Relaxed surfaces of LuIr4B4 (P42/n)

Miller indices refer to the conventional cell with roughly a = 7.6 Å, c = 4.0 Å. A slab's termination, or an adsorbate's site, needn't be the most stable one. Unless it was free, the lattice is the bulk crystal's, which may come from another functional.

A (100) slab with OH added as an adsorbate (B16HIr16Lu4O), relaxed in RPBE with the first 19 atoms held:
38
Lattice="7.6431 0 0 0 7.9966 0 0 0 22.8831" pbc="T T F"
Lu 1.965 5.462 6.867
Ir 6.8 6.537 7.359
Ir 6.615 2.57 7.582
Ir 4.86 4.627 7.557
B 4.304 6.598 7.605
Ir 4.928 0.53 7.721
B 4.378 2.572 7.705
B 7.059 4.554 7.676
B 7.04 0.545 7.859
B 0.731 7.484 8.362
B 0.644 3.468 8.496
B 3.619 1.451 8.993
Ir 2.744 3.458 8.958
B 3.619 5.449 8.993
Ir 2.744 7.456 8.958
Ir 0.677 1.459 9.358
Ir 0.677 5.457 9.358
Lu 5.732 2.999 10.192
Lu 5.732 6.997 10.192
Ir 3.057 1.437 10.98
Ir 3.037 5.433 11.021
B 0.244 1.455 11.409
Ir 1.072 3.452 11.368
Ir 1.088 7.473 11.385
B 0.391 5.489 11.546
B 3.148 7.462 11.882
B 3.077 3.463 11.971
B 4.413 4.538 12.463
B 4.385 0.544 12.646
Ir 6.545 4.533 12.615
Ir 6.573 0.598 12.744
B 7.118 2.578 12.695
B 7.08 6.571 12.685
Ir 4.82 6.549 12.751
Ir 4.692 2.532 12.888
Lu 1.849 1.471 13.759
O 1.819 1.41 15.73
H 1.826 1.388 16.691

A (100) slab with CH3 added as an adsorbate (B16CH3Ir16Lu4), relaxed in RPBE with the first 19 atoms held:
40
Lattice="7.6431 0 0 0 7.9966 0 0 0 22.8831" pbc="T T F"
Lu 1.965 5.462 6.867
Ir 6.8 6.537 7.359
Ir 6.615 2.57 7.582
Ir 4.86 4.627 7.557
B 4.304 6.598 7.605
Ir 4.928 0.53 7.721
B 4.378 2.572 7.705
B 7.059 4.554 7.676
B 7.04 0.545 7.859
B 0.731 7.484 8.362
B 0.644 3.468 8.496
B 3.619 1.451 8.993
Ir 2.744 3.458 8.958
B 3.619 5.449 8.993
Ir 2.744 7.456 8.958
Ir 0.677 1.459 9.358
Ir 0.677 5.457 9.358
Lu 5.732 2.999 10.192
Lu 5.732 6.997 10.192
Ir 3.132 1.488 10.989
Ir 3.034 5.441 11.029
B 0.178 1.445 11.379
Ir 1.073 3.447 11.385
Ir 1.092 7.479 11.41
B 0.363 5.494 11.527
B 3.171 7.499 11.874
B 3.05 3.479 12.042
B 4.403 4.543 12.449
B 4.46 0.628 12.528
Ir 6.501 4.517 12.577
B 7.161 2.596 12.713
B 7.062 6.569 12.694
Ir 6.592 0.628 12.831
Ir 4.829 6.583 12.764
Ir 4.545 2.585 13.214
Lu 1.873 1.432 13.526
C 3.67 2.095 15.171
H 3.4 1.033 15.405
H 2.833 2.756 15.497
H 4.479 2.302 15.884

A (100) slab with CH3 added as an adsorbate (B16CH3Ir16Lu4), relaxed in RPBE with the first 19 atoms held:
40
Lattice="7.6431 0 0 0 7.9966 0 0 0 22.8831" pbc="T T F"
Lu 1.965 5.462 6.867
Ir 6.8 6.537 7.359
Ir 6.615 2.57 7.582
Ir 4.86 4.627 7.557
B 4.304 6.598 7.605
Ir 4.928 0.53 7.721
B 4.378 2.572 7.705
B 7.059 4.554 7.676
B 7.04 0.545 7.859
B 0.731 7.484 8.362
B 0.644 3.468 8.496
B 3.619 1.451 8.993
Ir 2.744 3.458 8.958
B 3.619 5.449 8.993
Ir 2.744 7.456 8.958
Ir 0.677 1.459 9.358
Ir 0.677 5.457 9.358
Lu 5.732 2.999 10.192
Lu 5.732 6.997 10.192
Ir 3.058 1.439 10.977
Ir 3.04 5.433 11.021
B 0.243 1.455 11.409
Ir 1.075 3.453 11.367
Ir 1.092 7.472 11.384
B 0.395 5.488 11.548
B 3.155 7.464 11.877
B 3.08 3.463 11.972
B 4.413 4.534 12.474
Ir 6.545 4.528 12.611
B 4.386 0.541 12.662
Ir 6.575 0.596 12.748
B 7.126 2.576 12.697
B 7.079 6.566 12.681
Ir 4.823 6.545 12.753
Ir 4.69 2.528 12.891
Lu 1.86 1.462 13.745
C 1.777 1.307 16.039
H 1.65 0.257 16.362
H 2.696 1.677 16.527
H 0.933 1.869 16.479
